Relaxed structures from a DFT study of these cases:
- an O vacancy with added F near the interface of amorphous HfO2 on amorphous InGaZnO4
- an O vacancy near the interface of amorphous HfO2 on amorphous InGaZnO4

They can include metastable forms and reference structures, such as a clean host or a free molecule. Learned potentials proposed many of the starting structures, and made any amorphous part.

A periodic cell (FGa20Hf40In20O160Zn20, charge +1), relaxed in r2SCAN:
261
Lattice="11 0 0 0 11 0 0 0 26.3517" pbc="T T T"
O 7.824 1.007 0.085
O 6.076 8.378 0.098
In 1.731 9.294 0.249
O 5.184 0.086 0.447
O 4.447 5.71 0.427
Ga 0.889 4.391 0.691
O 3.467 8.271 0.668
O 10.334 5.584 0.81
In 9.447 2.204 0.862
Zn 5.271 2.026 0.988
O 0.189 7.969 1.141
Zn 7.008 7.523 1.598
O 7.598 9.772 1.563
O 7.205 5.412 1.714
O 1.893 5.568 1.734
In 4.841 9.582 1.819
In 9.725 9.589 1.843
O 0.781 10.312 1.835
In 1.903 1.068 1.912
Zn 7.288 0.595 2.081
O 0.986 2.993 2.084
O 3.711 2.181 2.179
Ga 9.046 5.497 2.209
In 3.683 6.629 2.246
O 6.728 2.429 2.311
O 8.787 7.462 2.276
Ga 0.714 6.808 2.505
O 9.275 0.795 2.582
O 9.303 3.638 2.584
Zn 2.935 3.836 2.757
O 5.406 7.781 2.777
O 3.232 10.487 2.846
Zn 6.24 4.182 2.958
O 2.02 7.893 3.147
O 4.544 4.874 3.405
O 5.877 10.91 3.37
O 10.458 5.944 3.586
Ga 1.632 9.671 3.603
Zn 4.245 0.976 3.716
Zn 8.239 2.531 3.939
In 0.155 3.837 3.905
O 10.326 9.291 3.908
O 1.2 0.616 4.072
O 2.016 4.646 4.252
O 7.685 6.003 4.54
In 9.145 7.605 4.515
In 10.165 0.364 4.583
In 5.833 7.217 4.766
O 3.747 6.879 4.9
Ga 6.818 10.396 4.851
O 6.731 3.325 4.985
O 7.314 8.681 4.978
O 9.922 2.721 5.142
O 8.142 0.681 5.214
O 3.737 1.81 5.353
In 3.644 4.84 5.509
O 2.067 9.481 5.463
F 1.306 2.816 5.778
Ga 7.261 4.835 5.903
In 1.969 0.733 6.125
Zn 5.408 2.201 6.069
Ga 3.001 8.026 6.088
O 5.936 0.103 6.323
O 5.632 5.623 6.313
O 9.935 7.514 6.471
O 10.925 10.78 6.481
O 4.737 8.496 6.739
Zn 0.398 8.831 6.751
Ga 10.697 2.981 6.907
Ga 7.726 0.996 7.072
O 1.821 7.412 7.346
O 0.052 4.729 7.433
O 8.304 4.928 7.414
O 3.299 4.504 7.545
Ga 4.836 10.171 7.48
Ga 9.777 6.081 7.574
O 9.151 2.171 7.729
O 6.428 2.258 7.702
Zn 5.512 6.97 7.731
O 3.119 10.806 7.73
O 0.842 1.785 7.909
Zn 1.728 5.585 8.035
O 8.41 10.593 8.062
In 10.335 0.376 8.493
O 7.158 7.278 8.685
O 0.578 9.535 8.83
In 7.81 3.466 8.907
O 5.705 10.429 9.07
Zn 1.999 2.244 9.279
Ga 4.177 4.528 9.255
O 4.489 6.435 9.274
O 10.243 6.66 9.329
In 7.546 9.185 9.261
Ga 2.346 10.03 9.257
Zn 5.477 1.425 9.435
O 3.906 2.672 9.579
O 6.083 4.472 10
O 3.608 8.899 9.971
O 2.382 5.373 10.106
Ga 10.886 8.316 10.056
O 7.147 1.967 10.268
O 2.17 0.425 10.397
O 10.029 0.931 10.472
In 6.321 6.581 10.545
Ga 3.125 7.132 10.525
O 8.965 3.968 10.622
O 9.262 9.024 10.593
Ga 9.616 5.685 10.786
Ga 4.905 9.847 11.021
O 1.333 2.726 11.059
O 1.374 7.89 11.076
O 6.462 8.766 11.092
O 5.071 0.675 11.31
In 8.235 0.643 11.387
Zn 0.607 0.594 11.584
In 3.393 1.834 11.639
O 8.171 6.442 11.623
Zn 6.789 3.383 11.688
Ga 1.703 4.414 11.662
O 10.984 5.195 11.913
O 4.532 6.776 11.898
O 3.498 3.928 12.154
In 9.865 3.205 12.446
In 8.587 8.445 12.553
O 0.241 9.93 12.582
O 4.262 9.485 12.757
O 7.906 2.169 12.897
Ga 4.466 5.239 12.892
Ga 1.035 8.313 12.964
O 8.032 10.487 13.048
O 6.192 4.546 13.147
O 10.767 1.543 13.239
O 2.676 1.009 13.393
O 2 6.684 13.449
O 10.373 7.467 13.369
Zn 5.511 8.251 13.402
O 1.175 3.919 13.617
Zn 7.762 5.795 13.719
O 7.198 7.627 13.839
O 9.377 4.586 13.993
Zn 10.262 10.704 13.983
Hf 0.208 5.711 14.138
Zn 3.276 10.296 14.172
Hf 1.418 2.12 14.477
Hf 7.414 0.968 14.632
O 4.249 5.504 14.724
O 1.851 8.853 14.731
O 5.648 2.254 15.063
O 4.712 8.213 15.246
Hf 2.982 7.12 15.262
Hf 5.671 4.231 15.394
O 8.96 10.876 15.408
O 0.668 0.306 15.539
O 8.424 2.353 15.733
O 7.337 5.214 15.694
O 6.082 10.832 15.726
O 1.638 5.653 15.835
O 2.871 2.607 15.862
O 0.088 2.785 15.95
O 10.188 6.013 15.92
O 3.366 10.699 16.083
Hf 9.184 4.26 16.201
Hf 4.51 1.261 16.518
Hf 9.996 1.15 16.589
Hf 5.818 9.032 16.738
Hf 1.304 9.727 16.72
O 7.504 8.066 16.924
O 2.399 7.854 17.131
O 10.798 8.259 17.136
O 5.374 4.257 17.328
Hf 0.594 6.409 17.449
Hf 1.759 3.348 17.487
O 10.88 4.339 17.655
O 10.47 10.601 17.848
O 5.061 7.388 17.854
O 5.834 1.45 18.039
O 8.302 4.612 17.97
Hf 6.754 6.099 18.121
Hf 9.034 8.761 18.14
O 9.33 1.99 18.316
O 3.461 2.266 18.273
O 2.243 10.258 18.359
O 5.113 9.89 18.522
O 2.11 5.14 18.557
O 7.963 10.412 18.582
O 1.017 1.98 18.675
Hf 3.536 8.49 18.998
Hf 5.213 3.208 19.143
O 8.114 7.175 19.182
Hf 9.829 3.792 19.314
O 10.588 6.109 19.326
Hf 6.302 0.233 19.749
Hf 9.652 0.438 19.654
Hf 2.542 0.838 19.683
O 5.835 5.293 19.679
O 1.659 7.762 19.684
O 9.968 8.886 19.99
O 6.833 2.493 20.162
O 4.548 1.254 20.375
Hf 1.39 5.755 20.378
O 8.628 4.786 20.548
O 0.491 0.162 20.622
O 4.269 7.584 20.642
O 2.984 9.909 20.615
O 0.429 4.025 20.736
O 9.662 2.223 20.793
O 4.152 3.821 20.772
O 8.097 0.173 20.942
Hf 9.265 6.702 20.901
Hf 0.791 9.111 21.037
O 2.258 1.984 21.392
O 5.977 9.905 21.441
Hf 4.682 5.704 21.564
Hf 7.555 3.514 21.729
O 0.167 7.015 21.757
Hf 0.37 2.236 21.887
O 7.894 7.815 21.855
O 2.558 5.928 21.989
Hf 4.175 9.207 22.239
Hf 4.117 2.316 22.301
O 6.518 5.179 22.275
Hf 7.902 9.77 22.396
O 2.072 8.678 22.608
O 10.052 9.546 22.584
O 4.016 0.205 22.827
O 6.157 2.403 22.872
O 8.967 5.634 22.876
O 5.09 7.356 23.086
O 4.151 4.271 23.188
O 8.687 2.903 23.299
O 0.602 0.804 23.463
O 0.382 3.388 23.541
Hf 7.258 6.707 23.541
Hf 1.53 6.949 23.451
O 8.496 0.107 24.034
O 7.245 8.747 24.109
O 3.268 2.11 24.282
Hf 9.688 4.42 24.378
Hf 10.392 10.414 24.387
O 6.101 0.29 24.55
O 3.96 9.247 24.5
Hf 7.271 1.99 24.574
O 0.091 6.021 24.603
O 2.959 6.316 24.711
Hf 4.101 0.228 24.853
O 5.879 5.801 24.866
O 0.601 8.63 24.901
Hf 1.194 2.048 25.019
Hf 4.001 4.327 25.143
O 8.461 6.337 25.264
Hf 4.58 7.409 25.304
O 5.584 3.054 25.71
O 8.244 3.57 25.672
Hf 7.251 10.006 25.768
O 10.756 0.815 25.929
Hf 10.141 7.266 25.881
O 9.277 9.254 25.931
O 10.768 3.326 25.967
O 2.272 3.674 25.991
O 2.369 0.387 26.103
Zn 6.847 4.842 26.262

A periodic cell (FGa20Hf40In20O160Zn20, charge +1), relaxed in r2SCAN:
261
Lattice="11 0 0 0 11 0 0 0 26.3517" pbc="T T T"
O 7.866 1.009 0.09
O 6.075 8.367 0.111
In 1.739 9.282 0.222
O 4.409 5.682 0.42
O 5.193 0.081 0.455
O 3.463 8.24 0.632
Ga 0.886 4.31 0.718
In 9.548 2.158 0.905
O 10.382 5.567 0.881
Zn 5.223 2.036 0.988
O 0.212 7.939 1.108
O 7.596 9.78 1.548
Zn 6.969 7.463 1.621
O 7.167 5.381 1.726
In 4.857 9.539 1.795
In 9.706 9.562 1.841
O 0.77 10.265 1.83
In 1.882 1.031 1.915
Zn 7.258 0.605 2.033
O 0.728 2.816 1.979
O 1.857 5.323 1.987
O 3.655 2.162 2.176
Ga 9.002 5.485 2.227
In 3.663 6.573 2.201
O 8.782 7.439 2.246
O 6.652 2.418 2.322
Ga 0.67 6.74 2.45
O 9.256 0.795 2.6
O 9.229 3.639 2.662
O 5.367 7.747 2.796
O 3.231 10.425 2.8
Zn 2.993 3.751 2.981
Zn 6.215 4.198 3.043
O 2.028 7.791 3.053
O 5.901 10.893 3.363
O 4.498 4.928 3.498
Ga 1.645 9.571 3.528
O 10.451 5.93 3.617
Zn 4.257 0.918 3.667
In 0.129 3.848 3.793
Zn 8.175 2.464 3.914
O 10.309 9.275 3.889
O 1.231 0.611 4.059
In 9.12 7.602 4.513
In 10.218 0.358 4.577
O 2.005 4.048 4.627
O 7.632 6.039 4.551
In 5.769 7.285 4.824
O 6.722 3.345 4.946
O 7.328 8.71 4.928
Ga 6.865 10.434 4.853
O 3.663 6.945 5.053
O 8.201 0.748 5.196
O 10.234 2.64 5.197
O 3.702 1.667 5.303
O 1.983 9.378 5.356
In 3.618 4.944 5.612
Ga 7.231 4.836 5.901
In 2.038 0.551 6.081
Zn 5.283 2.132 6.205
Ga 3.053 8.179 6.286
O 6.037 0.12 6.351
O 5.628 5.644 6.366
O 9.933 7.515 6.461
O 10.96 10.745 6.488
O 4.897 8.548 6.714
Zn 0.398 8.791 6.759
Ga 10.717 3.052 6.939
Ga 7.776 1.048 7.065
O 8.351 4.922 7.371
O 0.105 4.772 7.453
O 1.835 7.451 7.462
O 2.971 10.15 7.541
Ga 4.847 10.275 7.518
O 1.076 1.906 7.6
O 6.577 2.397 7.61
O 3.289 4.501 7.633
Ga 9.785 6.101 7.578
O 9.263 2.198 7.771
Zn 5.58 7.025 7.764
F 4.214 1.215 7.87
Zn 1.751 5.64 8.135
O 8.448 10.653 8.075
In 10.417 0.41 8.44
O 7.229 7.287 8.72
In 7.854 3.508 8.911
O 0.52 9.534 8.856
Zn 2.15 2.296 9.131
O 5.735 10.378 9.128
Ga 4.223 4.619 9.3
O 4.523 6.504 9.309
O 10.231 6.675 9.34
In 7.572 9.218 9.253
Ga 2.316 9.933 9.263
Zn 5.465 1.491 9.445
O 3.955 2.845 9.767
O 6.146 4.536 10.027
Ga 10.853 8.333 10.085
O 3.598 8.918 10.094
O 2.193 0.484 10.201
O 7.163 1.981 10.233
O 2.408 5.437 10.167
O 10.103 0.959 10.405
O 8.986 3.986 10.639
In 6.349 6.626 10.579
Ga 3.133 7.166 10.598
O 9.244 9.058 10.623
Ga 9.611 5.711 10.802
O 1.369 2.758 10.95
Ga 4.951 9.893 11.01
O 1.35 7.914 11.091
O 6.483 8.768 11.144
O 5.057 0.725 11.304
In 8.318 0.696 11.34
Zn 0.676 0.654 11.524
In 3.377 1.891 11.631
Zn 6.794 3.411 11.676
Ga 1.684 4.424 11.656
O 8.183 6.462 11.671
O 10.986 5.244 11.923
O 4.544 6.81 11.957
O 3.42 3.951 12.302
In 9.855 3.26 12.496
O 0.292 9.991 12.547
In 8.561 8.48 12.568
O 4.334 9.592 12.784
O 7.907 2.203 12.869
Ga 4.453 5.26 12.927
Ga 1.024 8.355 12.967
O 8.052 10.541 13.003
O 10.756 1.562 13.191
O 6.185 4.567 13.161
O 2.607 1.01 13.332
O 10.365 7.526 13.394
Zn 5.51 8.281 13.388
O 1.993 6.714 13.459
O 1.077 3.917 13.62
Zn 7.74 5.833 13.748
O 7.19 7.67 13.882
Zn 10.252 10.739 13.925
O 9.347 4.638 14.012
Hf 0.199 5.753 14.146
Zn 3.253 10.331 14.162
Hf 1.394 2.125 14.475
Hf 7.4 0.984 14.598
O 1.854 8.884 14.726
O 4.257 5.531 14.764
O 5.632 2.26 15.038
O 4.708 8.241 15.229
Hf 2.982 7.14 15.264
Hf 5.673 4.237 15.393
O 8.948 10.887 15.366
O 0.652 0.323 15.523
O 8.399 2.368 15.712
O 7.323 5.243 15.732
O 6.084 10.844 15.715
O 2.85 2.616 15.847
O 1.629 5.673 15.826
O 0.052 2.787 15.941
O 10.18 6.027 15.935
O 3.352 10.733 16.07
Hf 9.188 4.266 16.204
Hf 4.513 1.276 16.509
Hf 9.969 1.148 16.568
Hf 5.83 9.041 16.724
Hf 1.295 9.746 16.711
O 7.51 8.068 16.914
O 2.399 7.869 17.125
O 10.803 8.267 17.132
O 5.362 4.228 17.32
Hf 1.758 3.349 17.487
Hf 0.598 6.418 17.453
O 10.885 4.341 17.65
O 5.063 7.39 17.826
O 10.469 10.607 17.827
O 5.835 1.443 18.034
O 8.306 4.602 17.974
Hf 6.762 6.092 18.099
Hf 9.037 8.756 18.133
O 9.325 1.987 18.303
O 3.46 2.264 18.263
O 2.243 10.262 18.35
O 5.117 9.885 18.51
O 2.115 5.14 18.55
O 7.965 10.41 18.567
O 1.017 1.99 18.684
Hf 3.535 8.492 18.986
Hf 5.215 3.202 19.141
O 8.114 7.167 19.17
Hf 9.834 3.783 19.308
O 10.587 6.108 19.321
Hf 9.655 0.432 19.643
Hf 6.306 0.228 19.744
Hf 2.546 0.836 19.678
O 5.835 5.285 19.657
O 1.656 7.758 19.671
O 9.971 8.892 19.978
O 6.836 2.479 20.159
O 4.551 1.249 20.369
Hf 1.391 5.752 20.374
O 8.632 4.774 20.544
O 0.495 0.156 20.61
O 4.269 7.578 20.624
O 2.987 9.905 20.605
O 0.432 4.022 20.728
O 9.665 2.213 20.779
O 4.157 3.815 20.77
O 8.102 0.159 20.933
Hf 9.26 6.691 20.896
Hf 0.793 9.106 21.028
O 2.265 1.977 21.39
O 5.978 9.9 21.435
Hf 4.685 5.702 21.556
Hf 7.556 3.501 21.723
O 0.165 7.01 21.749
O 7.891 7.808 21.848
Hf 0.374 2.229 21.874
O 2.561 5.926 21.98
Hf 4.178 9.201 22.233
Hf 4.123 2.314 22.301
O 6.52 5.17 22.263
Hf 7.9 9.758 22.391
O 2.075 8.671 22.599
O 10.051 9.536 22.573
O 4.023 0.202 22.825
O 6.164 2.397 22.875
O 8.967 5.631 22.863
O 5.09 7.347 23.07
O 4.153 4.266 23.185
O 8.701 2.882 23.283
O 0.599 0.792 23.449
Hf 1.526 6.942 23.445
O 0.399 3.38 23.52
Hf 7.257 6.688 23.541
O 8.5 0.091 24.035
O 7.248 8.729 24.111
O 3.267 2.106 24.283
Hf 9.682 4.406 24.365
Hf 10.397 10.398 24.375
O 3.978 9.241 24.488
O 6.112 0.286 24.559
Hf 7.289 1.985 24.578
O 0.093 6.005 24.605
O 2.958 6.311 24.699
Hf 4.111 0.22 24.852
O 5.892 5.799 24.87
O 0.596 8.612 24.88
Hf 1.194 2.04 24.998
Hf 3.99 4.317 25.144
O 8.478 6.303 25.264
Hf 4.587 7.394 25.289
O 8.23 3.572 25.647
O 5.571 3.044 25.711
Hf 7.259 9.995 25.764
O 10.78 0.791 25.921
O 10.745 3.324 25.919
Hf 10.141 7.248 25.873
O 9.285 9.235 25.928
O 2.259 3.663 25.993
O 2.376 0.36 26.093
Zn 6.823 4.8 26.272

A periodic cell (FGa20Hf40In20O160Zn20, net moment 1 μB), relaxed in r2SCAN:
261
Lattice="11 0 0 0 11 0 0 0 26.3517" pbc="T T T"
O 7.877 1.105 0.071
O 6.04 8.448 0.094
In 1.698 9.363 0.237
O 4.353 5.752 0.427
O 5.177 0.141 0.46
O 3.42 8.319 0.647
Ga 0.854 4.363 0.713
In 9.576 2.155 0.922
O 10.379 5.636 0.895
Zn 5.247 2.065 1.016
O 0.174 8.012 1.12
O 7.629 9.815 1.526
O 7.179 5.474 1.642
Zn 6.976 7.548 1.571
In 4.825 9.621 1.804
In 1.904 1.079 1.932
In 9.689 9.582 1.886
O 0.743 10.34 1.865
O 0.717 2.849 1.967
O 1.823 5.377 2.004
Zn 7.287 0.648 2.088
O 3.67 2.198 2.228
Ga 8.978 5.532 2.241
In 3.6 6.643 2.183
O 8.767 7.473 2.321
O 6.607 2.468 2.428
Ga 0.624 6.8 2.462
O 9.209 3.683 2.637
O 9.263 0.86 2.656
O 5.326 7.786 2.743
Zn 6.169 4.284 2.822
Zn 2.977 3.831 2.912
O 3.212 10.499 2.852
O 1.968 7.875 3.079
O 5.851 10.894 3.371
O 4.522 4.941 3.468
O 10.46 5.947 3.646
Ga 1.625 9.653 3.576
Zn 4.261 0.998 3.762
In 0.096 3.859 3.785
Zn 8.126 2.546 3.921
O 10.316 9.29 3.945
O 1.228 0.662 4.111
O 7.656 5.907 4.508
In 9.088 7.576 4.529
In 10.201 0.382 4.597
O 1.991 3.957 4.593
In 5.718 7.164 4.674
Ga 6.809 10.33 4.807
O 3.531 6.79 4.919
O 7.245 8.598 4.938
O 8.179 0.571 5.241
O 10.13 2.659 5.17
O 6.806 3.188 5.228
O 2.082 9.474 5.423
O 3.787 1.75 5.476
In 3.587 4.806 5.616
Ga 7.182 4.826 5.952
In 2.042 0.625 6.107
Ga 2.929 8 6.106
Zn 5.494 2.076 6.224
O 5.567 5.749 6.191
O 5.931 10.95 6.299
O 9.863 7.518 6.492
O 10.974 10.765 6.518
O 4.674 8.404 6.744
Zn 0.313 8.823 6.801
Ga 10.59 3.067 6.919
Ga 7.863 0.784 7.087
O 0.069 4.769 7.427
O 8.345 4.855 7.402
O 1.752 7.461 7.391
Ga 4.835 10.074 7.471
O 1.006 1.964 7.556
Ga 9.739 6.079 7.589
O 3.122 4.394 7.681
O 9.21 2.11 7.764
F 5.807 4.056 7.78
Zn 5.496 6.94 7.757
O 3.13 10.721 7.774
O 6.562 1.832 7.851
O 8.589 10.462 8.119
Zn 1.692 5.696 8.188
In 10.493 0.445 8.496
O 7.159 7.188 8.704
Zn 2.192 2.833 8.778
In 7.757 3.377 8.915
O 0.558 9.522 8.85
Ga 4.551 4.376 9.135
O 5.748 10.266 9.064
O 4.534 6.258 9.312
O 10.218 6.687 9.343
In 7.613 9.085 9.267
Ga 2.343 9.941 9.289
Zn 5.588 1.242 9.453
O 4.074 2.57 9.46
O 3.648 8.783 9.92
O 2.134 5.608 10.134
Ga 10.877 8.325 10.105
O 6.214 4.412 10.257
O 7.168 1.87 10.378
O 2.12 0.249 10.492
O 10.094 0.944 10.463
O 9.056 3.903 10.522
O 1.462 2.843 10.615
In 6.352 6.532 10.609
Ga 3.138 7.093 10.576
O 9.254 9.031 10.662
Ga 9.616 5.637 10.759
Ga 4.931 9.742 10.96
O 1.381 8.036 11.136
O 6.484 8.692 11.102
O 4.993 0.592 11.222
In 8.344 0.548 11.419
In 3.26 1.817 11.388
Ga 1.688 4.416 11.536
Zn 0.591 0.427 11.606
O 8.213 6.402 11.657
Zn 6.764 3.274 11.799
O 10.955 5.132 11.917
O 4.534 6.767 11.94
O 3.511 3.941 11.972
In 9.846 3.184 12.416
In 8.652 8.425 12.632
O 0.053 9.856 12.644
O 4.322 9.516 12.731
O 7.957 2.124 12.925
Ga 4.441 5.178 12.872
Ga 1.009 8.303 13.003
O 8.001 10.461 13.1
O 10.84 1.542 13.159
O 6.168 4.505 13.209
O 2.715 1.048 13.277
O 10.391 7.388 13.403
Zn 5.537 8.237 13.395
O 1.263 3.88 13.51
O 1.996 6.665 13.452
Zn 7.774 5.761 13.705
O 7.217 7.598 13.848
O 9.392 4.544 13.993
Hf 0.24 5.641 14.121
Zn 3.292 10.339 14.116
Zn 10.288 10.758 14.068
Hf 1.494 2.121 14.431
Hf 7.442 0.956 14.674
O 4.219 5.473 14.705
O 1.877 8.874 14.684
O 5.689 2.253 15.094
Hf 2.985 7.106 15.24
O 4.709 8.197 15.219
Hf 5.662 4.235 15.401
O 0.707 0.327 15.513
O 8.99 10.9 15.471
O 8.471 2.364 15.743
O 7.338 5.21 15.681
O 6.095 10.825 15.734
O 2.926 2.623 15.825
O 1.656 5.609 15.835
O 0.147 2.825 15.887
O 10.208 6.004 15.897
O 3.375 10.716 16.029
Hf 9.175 4.279 16.196
Hf 4.533 1.258 16.525
Hf 10.062 1.206 16.613
Hf 5.811 9.021 16.724
Hf 1.318 9.733 16.702
O 7.506 8.078 16.906
O 2.392 7.857 17.095
O 10.801 8.268 17.106
O 5.383 4.298 17.344
Hf 1.776 3.375 17.439
Hf 0.588 6.411 17.429
O 10.874 4.331 17.649
O 10.496 10.612 17.828
O 5.06 7.398 17.853
O 5.855 1.481 18.034
O 8.296 4.631 17.97
Hf 6.741 6.108 18.137
Hf 9.036 8.779 18.116
O 9.326 1.996 18.313
O 3.469 2.298 18.254
O 2.269 10.271 18.325
O 2.105 5.159 18.542
O 5.112 9.917 18.49
O 1.026 1.955 18.564
O 7.97 10.423 18.568
Hf 3.546 8.508 18.992
Hf 5.211 3.229 19.149
O 8.112 7.204 19.174
Hf 9.82 3.802 19.311
O 10.585 6.14 19.303
Hf 9.661 0.431 19.646
Hf 6.306 0.258 19.733
Hf 2.55 0.858 19.66
O 5.84 5.315 19.696
O 1.664 7.79 19.664
O 9.973 8.935 19.963
O 6.84 2.53 20.159
O 4.554 1.288 20.357
Hf 1.381 5.782 20.36
O 8.637 4.809 20.548
O 0.518 0.181 20.591
O 4.264 7.611 20.632
O 2.994 9.942 20.593
O 0.431 4.044 20.708
O 9.703 2.215 20.755
O 4.158 3.851 20.782
O 8.095 0.199 20.924
Hf 9.251 6.732 20.896
Hf 0.797 9.136 21.016
O 2.263 2.015 21.357
O 5.973 9.94 21.426
Hf 4.666 5.744 21.583
Hf 7.518 3.571 21.73
O 0.157 7.046 21.733
O 7.89 7.857 21.846
Hf 0.379 2.255 21.874
O 2.542 5.958 21.974
Hf 4.174 9.254 22.243
Hf 4.115 2.356 22.311
O 6.504 5.235 22.282
Hf 7.887 9.805 22.39
O 2.071 8.712 22.587
O 10.054 9.581 22.556
O 4.027 0.254 22.828
O 6.151 2.452 22.878
O 8.95 5.685 22.863
O 5.073 7.419 23.074
O 8.721 2.911 23.221
O 4.139 4.312 23.205
O 0.608 0.835 23.447
Hf 1.519 6.987 23.442
O 0.409 3.422 23.514
Hf 7.239 6.759 23.554
O 8.507 0.153 24.013
O 7.239 8.799 24.107
O 3.246 2.143 24.285
Hf 9.688 4.441 24.319
Hf 10.39 10.437 24.363
O 3.953 9.302 24.491
O 6.115 0.34 24.565
Hf 7.321 2.017 24.562
O 0.084 6.046 24.595
O 2.94 6.37 24.689
Hf 4.117 0.274 24.864
O 5.869 5.878 24.872
O 0.603 8.655 24.875
Hf 1.194 2.083 25.004
Hf 3.989 4.379 25.174
O 8.464 6.404 25.264
Hf 4.563 7.458 25.305
O 8.212 3.656 25.547
O 5.549 3.105 25.745
Hf 7.268 10.06 25.788
O 10.792 0.818 25.913
O 10.719 3.364 25.918
Hf 10.139 7.303 25.858
O 9.289 9.281 25.889
O 2.245 3.716 26.007
O 2.378 0.423 26.118
Zn 6.849 4.867 26.204
